Relaxed surfaces of ScPt2Si (Pnma)

Miller indices refer to the conventional cell with roughly a = 7.0 Å, b = 6.8 Å, c = 5.3 Å. A slab's termination, or an adsorbate's site, needn't be the most stable one. Unless it was free, the lattice is the bulk crystal's, which may come from another functional.

A (101) slab with Pt6Sc2 beyond the crystal's formula (Pt50Sc24Si22), relaxed in r2SCAN:
96
Lattice="8.7896 0 0 0 13.8079 0 0 0 26.6716" pbc="T T F"
Sc 7.181 1.768 7.7
Sc 7.177 8.566 7.688
Pt 5.659 5.171 7.826
Sc 3.086 5.167 7.907
Sc 2.908 12.087 7.905
Pt 0.799 0.37 8.046
Pt 0.831 3.053 8.024
Pt 0.823 7.279 8.005
Pt 0.791 9.965 8.028
Si 5.746 12.07 8.104
Pt 4.664 0.237 8.695
Si 2.676 8.644 8.738
Pt 4.64 10.108 8.724
Si 2.689 1.7 8.755
Pt 4.712 2.938 8.789
Pt 4.703 7.406 8.768
Si 0.493 5.17 9.01
Si 0.439 12.069 9.056
Pt 7.277 10.693 9.505
Pt 7.288 13.456 9.529
Pt 7.38 3.776 9.58
Pt 7.38 6.571 9.576
Si 6.234 1.705 10.221
Si 6.224 8.638 10.209
Pt 2.408 3.811 10.283
Pt 2.397 6.554 10.277
Pt 2.36 10.71 10.304
Pt 2.398 13.474 10.314
Sc 0.371 8.607 10.529
Sc 0.375 1.743 10.553
Sc 5.077 5.179 10.582
Sc 4.953 12.091 10.812
Sc 3.78 1.742 11.614
Sc 3.769 8.625 11.584
Sc 8.551 5.183 11.868
Sc 8.521 12.072 11.862
Pt 6.441 0.352 12.199
Pt 6.455 3.109 12.184
Pt 6.445 7.246 12.175
Pt 6.435 10.01 12.182
Si 2.6 5.18 12.28
Si 2.543 12.078 12.32
Pt 1.47 0.345 12.945
Pt 1.48 3.109 12.927
Pt 1.48 7.244 12.932
Pt 1.473 10.003 12.953
Si 8.275 1.728 13.312
Si 8.257 8.63 13.259
Si 6.124 5.176 13.359
Si 6.142 12.082 13.413
Pt 4.129 3.795 13.745
Pt 4.139 6.559 13.726
Pt 4.137 10.709 13.719
Pt 4.129 13.468 13.74
Si 3.01 1.724 14.392
Si 3.066 8.634 14.351
Pt 7.944 3.795 14.488
Pt 7.958 6.552 14.472
Pt 7.964 10.702 14.489
Pt 7.955 13.466 14.497
Sc 5.848 1.721 14.804
Sc 5.878 8.64 14.81
Sc 1.83 5.162 15.057
Sc 1.841 12.087 15.087
Sc 0.657 8.621 15.86
Sc 0.532 1.725 16.09
Sc 5.234 5.16 16.119
Sc 5.238 12.105 16.143
Pt 3.213 0.35 16.395
Pt 3.201 3.093 16.389
Pt 3.211 7.238 16.358
Pt 3.25 10.002 16.367
Si 8.165 5.199 16.451
Si 8.176 12.073 16.462
Pt 7.02 0.333 17.096
Pt 7.019 3.128 17.091
Pt 7.112 7.256 17.143
Pt 7.122 10.019 17.167
Si 5.171 8.643 17.616
Si 5.116 1.734 17.662
Pt 0.898 3.966 17.882
Si 2.921 5.204 17.916
Pt 0.969 10.604 17.948
Si 2.933 12.068 17.934
Pt 0.907 13.306 17.903
Pt 0.946 6.667 17.977
Pt 4.779 3.851 18.647
Pt 4.811 6.534 18.625
Si 8.653 8.642 18.567
Pt 4.819 10.747 18.643
Pt 4.787 13.433 18.666
Sc 2.524 1.737 18.765
Pt 8.74 1.733 18.845
Sc 2.702 8.625 18.767
Sc 7.218 5.136 18.972
Sc 7.222 12.146 18.983

A (101) slab with Pt14Si6 beyond the crystal's formula (Pt50Sc18Si24), relaxed in r2SCAN:
92
Lattice="8.7896 0 0 0 13.8079 0 0 0 26.2154" pbc="T T F"
Pt 4.036 0.161 7.727
Sc 6.071 12.016 7.704
Pt 4.03 9.879 7.809
Pt 4.019 2.819 7.898
Si 8.652 5.091 7.945
Pt 4.182 7.223 7.939
Si 0.111 12.017 7.961
Pt 6.238 5.162 8.086
Si 5.855 1.499 8.459
Si 5.921 8.695 8.54
Pt 7.849 0.205 8.643
Si 3.659 5.033 8.605
Pt 7.883 7.252 8.724
Pt 7.83 10.063 8.791
Si 3.593 11.962 8.806
Pt 7.677 2.991 8.888
Pt 1.589 3.786 9.07
Pt 1.793 6.473 9.289
Pt 1.678 10.652 9.308
Pt 1.694 13.396 9.322
Si 0.716 1.7 9.748
Si 0.767 8.54 9.789
Pt 5.472 10.755 10.133
Pt 5.534 13.5 10.14
Pt 5.195 3.883 10.211
Sc 3.503 1.652 10.297
Pt 5.58 6.677 10.27
Sc 3.546 8.601 10.307
Sc 8.068 5.24 10.666
Sc 8.1 12.129 10.652
Sc 7.003 1.748 11.319
Sc 7.056 8.675 11.363
Sc 2.857 5.136 11.514
Sc 2.906 12.045 11.59
Pt 0.861 0.369 11.905
Pt 0.871 3.111 11.88
Pt 0.888 7.248 11.933
Pt 0.848 10 11.926
Si 5.694 12.065 12.138
Si 5.655 5.157 12.177
Pt 4.595 0.293 12.766
Pt 4.639 3.049 12.825
Pt 4.61 7.207 12.806
Pt 4.645 9.971 12.769
Si 2.604 1.742 13.031
Si 2.623 8.635 13.042
Si 0.576 5.162 13.184
Si 0.556 12.077 13.174
Pt 7.33 3.855 13.39
Pt 7.374 6.611 13.45
Pt 7.325 10.741 13.447
Pt 7.36 13.505 13.409
Si 6.315 1.747 14.039
Si 6.275 8.647 14.078
Pt 2.309 3.793 14.336
Pt 2.319 6.535 14.311
Pt 2.332 10.712 14.289
Pt 2.292 13.464 14.282
Sc 0.274 8.666 14.625
Sc 0.323 1.768 14.702
Sc 4.967 5.156 14.896
Sc 4.913 12.037 14.852
Sc 3.901 1.664 15.55
Sc 3.869 8.583 15.563
Pt 6.39 0.227 15.945
Sc 8.466 5.252 15.919
Sc 8.424 12.111 15.908
Pt 6.775 3.021 16.004
Pt 6.435 7.212 16.075
Pt 6.498 9.957 16.082
Si 2.413 12.172 16.427
Si 2.464 5.204 16.467
Pt 1.387 0.431 16.926
Pt 1.486 7.315 16.894
Pt 1.502 10.06 16.908
Pt 1.591 3.118 17.145
Pt 4.292 3.913 17.328
Si 8.376 8.75 17.409
Pt 4.14 10.649 17.424
Pt 4.086 13.459 17.492
Si 8.311 1.871 17.61
Pt 4.121 6.699 17.572
Si 6.048 12.017 17.675
Si 6.115 5.405 17.757
Pt 5.732 1.742 18.13
Si 3.317 1.813 18.271
Pt 7.951 4.085 18.318
Si 3.069 8.695 18.254
Pt 7.787 13.488 18.276
Pt 7.94 10.833 18.407
Pt 7.934 6.743 18.488
Sc 5.899 8.696 18.511

A (101) slab with Pt14Si8 beyond the crystal's formula (Pt46Sc16Si24), relaxed in r2SCAN:
86
Lattice="8.7896 0 0 0 13.8079 0 0 0 25.7005" pbc="T T F"
Pt 0.822 2.835 7.732
Pt 0.87 7.255 7.689
Pt 0.894 9.942 7.671
Si 5.639 5.136 7.847
Si 5.665 12.059 7.838
Si 2.701 1.709 8.429
Si 2.722 8.615 8.376
Si 0.581 5.073 8.532
Pt 4.678 7.192 8.518
Pt 4.677 0.276 8.561
Pt 4.667 10.037 8.603
Si 0.568 12.074 8.616
Pt 4.647 3.126 8.661
Pt 7.331 3.78 8.953
Pt 7.357 6.505 9.019
Pt 7.345 10.69 8.976
Pt 7.392 13.393 9.055
Si 6.364 1.684 9.51
Si 6.352 8.593 9.505
Pt 2.11 13.557 9.7
Pt 2.27 3.869 9.866
Pt 2.299 6.616 9.913
Pt 2.313 10.775 9.869
Sc 0.329 8.646 10.032
Sc 0.317 1.788 10.123
Sc 4.848 5.229 10.44
Sc 4.863 12.101 10.44
Sc 3.862 1.719 11.129
Sc 3.839 8.65 11.13
Sc 8.488 5.197 11.295
Sc 8.464 12.092 11.338
Pt 6.497 3.11 11.642
Pt 6.452 0.373 11.686
Pt 6.467 7.282 11.669
Pt 6.456 10.025 11.652
Si 2.478 12.102 11.839
Si 2.483 5.185 11.88
Pt 1.443 0.35 12.48
Pt 1.455 10.027 12.497
Pt 1.457 3.108 12.559
Pt 1.483 7.264 12.573
Si 8.221 1.728 12.79
Si 8.243 8.635 12.752
Si 6.178 5.176 12.91
Si 6.156 12.077 12.948
Pt 4.153 3.796 13.142
Pt 4.127 13.448 13.128
Pt 4.166 6.554 13.221
Pt 4.154 10.685 13.204
Si 3.127 1.719 13.821
Si 3.132 8.609 13.861
Pt 7.947 6.531 14.014
Pt 7.943 10.687 14.049
Pt 7.932 13.43 14.032
Pt 7.903 3.794 14.058
Sc 5.912 1.707 14.405
Sc 5.935 8.62 14.363
Sc 1.747 5.185 14.572
Sc 1.771 12.062 14.57
Sc 0.762 1.675 15.26
Sc 0.747 8.611 15.26
Sc 5.293 5.116 15.578
Sc 5.28 12.066 15.669
Pt 3.311 0.288 15.788
Pt 3.34 3.035 15.834
Pt 3.297 9.936 15.831
Pt 3.5 7.155 16.001
Si 8.036 5.22 16.19
Si 8.047 12.119 16.196
Pt 7.008 7.319 16.645
Pt 7.042 0.399 16.681
Pt 7.068 3.124 16.747
Pt 7.054 10.022 16.725
Pt 0.962 3.778 17.04
Pt 0.933 6.628 17.139
Si 5.041 8.638 17.084
Pt 0.943 10.675 17.097
Si 5.028 1.831 17.168
Pt 0.931 13.52 17.182
Si 2.908 5.195 17.271
Si 2.888 12.097 17.324
Si 8.76 1.768 17.853
Si 8.734 8.652 17.862
Pt 4.788 4.069 17.969
Pt 4.715 10.77 18.03
Pt 4.74 13.457 18.012
